Relaxed structures: C2/m Pt3Si(110) on P63mc GaN(10-10)

2 cells of Pt3Si(110) on 3 of GaN(10-10), with [001] along [0001]; the film is strained by −0.9% and −3.9% in the plane and +2.7% along its normal. The learned potential PET-MAD placed the film on the substrate, for up to three pairs of terminations. DFT then relaxed up to 6 Å on each side of the interface, with the rest of the substrate held and the rest of the film rigid, and the same atoms of each slab alone.

The interface (42 Ga, 42 N, 36 Pt and 12 Si atoms), relaxed in r2SCAN+rVV10:
132
Lattice="0 5.1828 0 -9.5471 0 0 0 0 44.8" pbc="T T F"
N -6.364 3.224 6.631
N -3.182 3.224 6.631
N 0.001 3.224 6.631
Ga -6.366 5.015 6.895
Ga -3.183 5.015 6.895
Ga -0.001 5.015 6.895
Ga -7.954 2.605 7.436
Ga -4.772 2.605 7.436
Ga -1.59 2.605 7.436
N -7.957 0.658 7.51
N -4.774 0.658 7.51
N -1.592 0.658 7.51
N -7.955 3.223 9.356
N -4.773 3.223 9.356
N -1.59 3.223 9.356
Ga -7.957 5.163 9.41
Ga -4.774 5.163 9.41
Ga -1.592 5.163 9.41
N -6.367 0.646 10.274
N -3.184 0.646 10.274
N -0.002 0.646 10.274
Ga -9.546 2.606 10.264
Ga -6.364 2.606 10.264
Ga -3.181 2.606 10.264
Ga -6.365 0 12.112
Ga -3.182 0 12.112
Ga 0 0 12.112
N -6.365 3.23 12.112
N -3.182 3.23 12.112
N 0 3.23 12.112
N -7.956 0.639 13.031
N -4.774 0.639 13.031
N -1.591 0.639 13.031
Ga -7.956 2.591 13.031
Ga -4.774 2.591 13.031
Ga -1.591 2.591 13.031
Ga -7.956 0 14.868
Ga -4.774 0 14.868
Ga -1.591 0 14.868
N -7.956 3.23 14.868
N -4.774 3.23 14.868
N -1.591 3.23 14.868
N -6.365 0.639 15.787
N -3.182 0.639 15.787
N 0 0.639 15.787
Ga -6.365 2.591 15.787
Ga -3.182 2.591 15.787
Ga 0 2.591 15.787
Ga -6.365 0 17.624
Ga -3.182 0 17.624
Ga 0 0 17.624
N -6.365 3.23 17.624
N -3.182 3.23 17.624
N 0 3.23 17.624
N -7.956 0.639 18.543
N -4.774 0.639 18.543
N -1.591 0.639 18.543
Ga -7.956 2.591 18.543
Ga -4.774 2.591 18.543
Ga -1.591 2.591 18.543
Ga -7.99 0.005 20.375
Ga -1.591 0.006 20.396
N -7.992 3.237 20.378
N -4.791 3.232 20.364
N -1.605 3.233 20.382
Ga -4.773 5.178 20.368
N -6.377 0.649 21.24
N -3.194 0.633 21.305
N -0.005 0.645 21.342
Ga -6.39 2.591 21.252
Ga -3.205 2.58 21.267
Ga -0.027 2.597 21.32
Ga -6.425 0.003 23.047
N -3.262 3.228 23.089
N -6.403 3.252 23.071
Ga -0.022 0.04 23.244
N -0.068 3.273 23.168
Ga -3.17 5.169 23.156
N -4.832 0.59 23.988
N -7.917 0.736 24.004
Ga -4.837 2.594 24.028
Ga -1.691 2.604 24.046
Ga -7.989 2.661 24.012
N -1.62 0.691 24.058
Si -5.104 0.138 25.689
Pt -7.276 0.928 26.094
Pt -2.495 3.589 26.222
Pt -5.221 3.033 26.424
Pt -7.868 3.55 26.404
Pt -0.517 0.26 26.504
Pt -3.13 1.038 26.552
Si -0.463 2.612 26.702
Si -8.621 4.776 28.427
Pt -6.044 1.139 28.541
Si -3.918 2.173 28.477
Pt -8.663 1.89 28.587
Pt -3.916 4.489 28.583
Pt -1.243 3.785 28.727
Pt -6.544 3.74 28.984
Pt -1.787 1.184 29.081
Pt -4.122 1.236 30.711
Pt -8.833 3.825 30.718
Si -1.999 0.175 31.236
Pt -6.768 0.46 31.223
Pt -9.401 1.228 31.158
Si -6.773 2.766 31.236
Pt -1.995 3.051 31.223
Pt -4.627 3.819 31.158
Pt -5.378 1.995 33.235
Si -0.596 2.28 33.221
Pt -0.605 4.587 33.235
Si -5.37 4.872 33.221
Pt -2.743 1.227 33.299
Pt -7.516 3.818 33.299
Pt -8.059 1.224 33.738
Pt -3.285 3.815 33.738
Pt -0.829 1.314 35.39
Pt -5.602 3.905 35.39
Pt -6.163 1.304 35.796
Pt -1.389 3.896 35.796
Pt -3.473 0.559 35.879
Pt -8.246 3.151 35.879
Si -8.314 0.277 35.998
Si -3.54 2.868 35.998
Pt -2.122 2.123 37.922
Pt -6.896 4.714 37.922
Pt -9.016 1.341 38.015
Si -6.907 2.388 38.018
Pt -4.242 3.933 38.015
Si -2.134 4.979 38.018
Pt -4.849 1.364 38.216
Pt -0.076 3.955 38.216

The strained slab of C2/m Pt3Si(110) alone (36 Pt and 12 Si atoms), relaxed in r2SCAN+rVV10:
48
Lattice="0 5.1828 0 -9.5471 0 0 0 0 25.6" pbc="T T F"
Pt -7.453 1.106 6.792
Pt -2.679 3.697 6.792
Si -5.381 0.115 6.964
Pt -3.279 1.134 6.978
Si -0.608 2.707 6.965
Pt -8.052 3.726 6.978
Pt -0.625 0.379 7.116
Pt -5.398 2.97 7.116
Si -3.96 2.187 8.997
Si -8.733 4.778 8.998
Pt -8.785 1.914 9.142
Pt -4.012 4.505 9.142
Pt -6.121 1.162 9.216
Pt -1.347 3.754 9.216
Pt -1.884 1.161 9.624
Pt -6.658 3.752 9.624
Pt -4.202 1.25 11.277
Pt -8.976 3.842 11.277
Pt -9.511 1.245 11.727
Pt -4.738 3.836 11.727
Si -2.11 0.192 11.805
Pt -6.879 0.477 11.793
Si -6.883 2.783 11.805
Pt -2.105 3.068 11.793
Pt -5.488 2.012 13.805
Si -0.706 2.297 13.79
Pt -0.715 4.603 13.805
Si -5.48 4.889 13.79
Pt -2.853 1.244 13.869
Pt -7.626 3.835 13.869
Pt -8.169 1.24 14.308
Pt -3.396 3.832 14.308
Pt -0.939 1.33 15.96
Pt -5.713 3.922 15.96
Pt -3.583 0.576 16.449
Pt -6.273 1.321 16.366
Pt -8.356 3.167 16.449
Pt -1.499 3.913 16.366
Si -8.424 0.293 16.568
Si -3.651 2.885 16.568
Pt -2.233 2.139 18.492
Pt -7.006 4.731 18.492
Pt -9.126 1.358 18.585
Si -7.017 2.405 18.588
Pt -4.352 3.949 18.585
Si -2.244 4.996 18.588
Pt -4.96 1.38 18.786
Pt -0.186 3.972 18.786

The interface (42 Ga, 42 N, 36 Pt and 12 Si atoms), relaxed in r2SCAN+rVV10:
132
Lattice="0 5.1828 0 -9.5471 0 0 0 0 44.8" pbc="T T F"
N -6.364 3.224 6.648
N -3.182 3.224 6.648
N 0.001 3.224 6.648
Ga -6.366 5.015 6.912
Ga -3.183 5.015 6.912
Ga -0.001 5.015 6.912
N -7.957 0.658 7.526
N -4.774 0.658 7.526
N -1.592 0.658 7.526
Ga -7.954 2.605 7.452
Ga -4.772 2.605 7.452
Ga -1.59 2.605 7.452
N -7.955 3.223 9.373
N -4.773 3.223 9.373
N -1.59 3.223 9.373
Ga -7.957 5.163 9.427
Ga -4.774 5.163 9.427
Ga -1.592 5.163 9.427
N -6.367 0.646 10.29
N -3.184 0.646 10.29
N -0.002 0.646 10.29
Ga -9.546 2.606 10.28
Ga -6.364 2.606 10.28
Ga -3.181 2.606 10.28
Ga -6.365 0 12.129
Ga -3.182 0 12.129
Ga 0 0 12.129
N -6.365 3.23 12.129
N -3.182 3.23 12.129
N 0 3.23 12.129
N -7.956 0.639 13.048
N -4.774 0.639 13.048
N -1.591 0.639 13.048
Ga -7.956 2.591 13.048
Ga -4.774 2.591 13.048
Ga -1.591 2.591 13.048
Ga -7.956 0 14.885
Ga -4.774 0 14.885
Ga -1.591 0 14.885
N -7.956 3.23 14.885
N -4.774 3.23 14.885
N -1.591 3.23 14.885
N -6.365 0.639 15.804
N -3.182 0.639 15.804
N 0 0.639 15.804
Ga -6.365 2.591 15.804
Ga -3.182 2.591 15.804
Ga 0 2.591 15.804
Ga -6.365 0 17.641
Ga -3.182 0 17.641
Ga 0 0 17.641
N -6.365 3.23 17.641
N -3.182 3.23 17.641
N 0 3.23 17.641
N -7.956 0.639 18.56
N -4.774 0.639 18.56
N -1.591 0.639 18.56
Ga -7.956 2.591 18.56
Ga -4.774 2.591 18.56
Ga -1.591 2.591 18.56
Ga -7.953 0.004 20.414
Ga -1.569 0 20.396
N -7.948 3.231 20.396
N -4.794 3.226 20.39
N -1.593 3.233 20.383
Ga -4.781 5.173 20.38
N -6.349 0.628 21.323
N -3.179 0.636 21.262
Ga -6.37 2.579 21.333
Ga -3.195 2.578 21.267
Ga 0 2.594 21.283
N -9.541 0.645 21.359
N -3.226 3.232 23.079
N -0.014 3.274 23.094
Ga -3.198 5.162 23.074
Ga -9.523 0.024 23.244
N -6.379 3.216 23.189
Ga -6.326 5.157 23.176
N -4.718 0.603 24.032
N -7.879 0.67 24.032
N -1.655 0.691 24.027
Ga -1.608 2.684 23.977
Ga -8.018 2.585 24.05
Ga -4.767 2.551 24.09
Si -2.087 0.747 25.774
Pt -4.351 0.038 26.078
Pt -7.21 0.684 26.144
Pt -2.136 3.112 26.297
Pt -9.038 2.624 26.384
Si -6.925 3.648 26.502
Pt -4.822 2.622 26.572
Pt -0.151 5.155 26.789
Pt -2.506 5.137 28.291
Pt -7.155 2.377 28.483
Si -5.036 1.414 28.785
Pt -5.088 4.312 28.812
Pt -7.744 5.006 28.84
Pt -0.348 1.73 28.925
Pt -2.97 2.528 28.852
Si -0.441 4.047 28.876
Pt -3.775 0.664 30.874
Si -8.514 0.942 30.893
Pt -5.873 2.484 30.939
Pt -8.538 3.256 30.9
Si -3.742 3.548 30.895
Pt -1.138 5.064 30.94
Pt -1.652 2.476 31.364
Pt -6.426 5.068 31.364
Pt -3.98 2.553 33.072
Pt -8.754 5.144 33.072
Pt -9.302 2.559 33.493
Pt -4.528 5.151 33.493
Si -1.9 1.507 33.57
Pt -6.669 1.792 33.558
Si -6.674 4.098 33.57
Pt -1.896 4.383 33.558
Pt -0.513 0.714 35.526
Pt -5.287 3.306 35.526
Pt -2.652 2.543 35.587
Pt -7.426 5.134 35.587
Si -5.315 1 35.671
Si -0.542 3.591 35.671
Pt -8.014 2.558 35.98
Pt -3.241 5.15 35.98
Pt -0.829 2.577 37.849
Pt -5.602 5.168 37.849
Pt -3.515 1.826 38.127
Pt -6.178 2.562 38.059
Pt -8.289 4.417 38.127
Pt -1.405 5.153 38.059
Si -8.279 1.521 38.185
Si -3.506 4.112 38.185

The strained slab of C2/m Pt3Si(110) alone (36 Pt and 12 Si atoms), relaxed in r2SCAN+rVV10:
48
Lattice="0 5.1828 0 -9.5471 0 0 0 0 25.6" pbc="T T F"
Pt -4.501 2.4 6.778
Pt -9.275 4.991 6.778
Si -1.833 0.789 6.91
Si -6.606 3.38 6.91
Pt -6.616 0.519 6.971
Pt -8.739 2.389 6.962
Pt -1.842 3.11 6.971
Pt -3.966 4.98 6.962
Si -4.995 1.266 8.778
Si -0.221 3.857 8.778
Pt -7.042 2.342 9.15
Pt -2.268 4.933 9.15
Pt -3.012 2.367 9.445
Pt -7.785 4.958 9.445
Pt -0.328 1.643 9.531
Pt -5.101 4.234 9.531
Pt -3.772 0.623 11.483
Si -8.505 0.894 11.454
Pt -8.546 3.214 11.483
Si -3.731 3.485 11.454
Pt -5.88 2.449 11.619
Pt -1.107 5.041 11.619
Pt -1.627 2.445 11.958
Pt -6.4 5.036 11.958
Pt -3.954 2.521 13.666
Pt -8.728 5.112 13.666
Pt -9.276 2.528 14.086
Pt -4.503 5.119 14.086
Si -1.875 1.475 14.164
Pt -6.644 1.76 14.151
Si -6.648 4.066 14.164
Pt -1.87 4.351 14.151
Pt -0.487 0.683 16.12
Pt -5.261 3.274 16.12
Pt -2.627 2.511 16.18
Pt -7.4 5.103 16.18
Si -5.29 0.969 16.265
Si -0.516 3.56 16.265
Pt -7.988 2.527 16.574
Pt -3.215 5.118 16.574
Pt -0.803 2.545 18.443
Pt -5.576 5.137 18.443
Pt -3.489 1.794 18.721
Pt -6.153 2.53 18.652
Pt -8.263 4.386 18.721
Pt -1.379 5.121 18.652
Si -8.253 1.489 18.778
Si -3.48 4.081 18.778
